Relaxed surfaces of TaSbO4 (Pnna)

Miller indices refer to the conventional cell with roughly a = 5.6 Å, b = 11.9 Å, c = 5.0 Å. A slab's termination, or an adsorbate's site, needn't be the most stable one. Unless it was free, the lattice is the bulk crystal's, which may come from another functional.

A (010) slab (16 O, 4 Sb and 4 Ta atoms), relaxed in r2SCAN:
24
Lattice="4.9699 0 0 0 5.5593 0 0 0 26.7865" pbc="T T F"
Sb 1.194 4.412 8.039
O 1.827 0.613 8.592
O 2.794 3.539 8.693
O 0.218 4.598 9.784
O 4.765 1.962 9.93
Ta 1.217 0.873 10.423
Ta 3.597 3.549 10.453
O 2.637 5.048 11.048
O 2.311 2.245 11.12
O 0.372 0.415 12.223
O 4.496 3.266 12.31
Sb 4.017 1.392 13.399
Sb 0.953 4.167 13.388
O 0.474 2.293 14.476
O 4.598 5.145 14.563
O 2.333 0.512 15.739
O 2.659 3.315 15.667
Ta 1.373 2.01 16.333
Ta 3.753 4.686 16.363
O 0.204 3.597 16.856
O 4.752 0.962 17.002
O 2.175 2.021 18.093
O 3.143 4.947 18.194
Sb 3.776 1.147 18.747

A (010) slab (16 O, 4 Sb and 4 Ta atoms), relaxed in r2SCAN with the first 10 atoms held:
24
Lattice="4.9699 0 0 0 5.5593 0 0 0 25.5459" pbc="T T F"
O 4.932 1.939 10.944
O 0.038 4.719 10.944
Ta 1.242 0.687 11.548
Ta 3.727 3.467 11.548
O 2.522 1.939 12.153
O 2.447 4.719 12.153
O 0.415 0.449 13.393
O 4.555 3.229 13.393
Sb 3.996 1.39 14.52
Sb 0.973 4.17 14.52
O 2.078 2.152 7.519
O 2.892 4.931 7.519
Sb 3.403 1.034 8.423
Sb 1.567 3.814 8.423
O 2.105 0.533 9.871
O 2.864 3.313 9.871
O 0.511 2.137 15.781
O 4.459 4.917 15.781
O 2.464 0.621 17.479
O 2.506 3.401 17.479
Ta 1.114 2.036 17.568
Ta 3.856 4.815 17.568
O 4.942 0.678 18.339
O 0.028 3.457 18.339
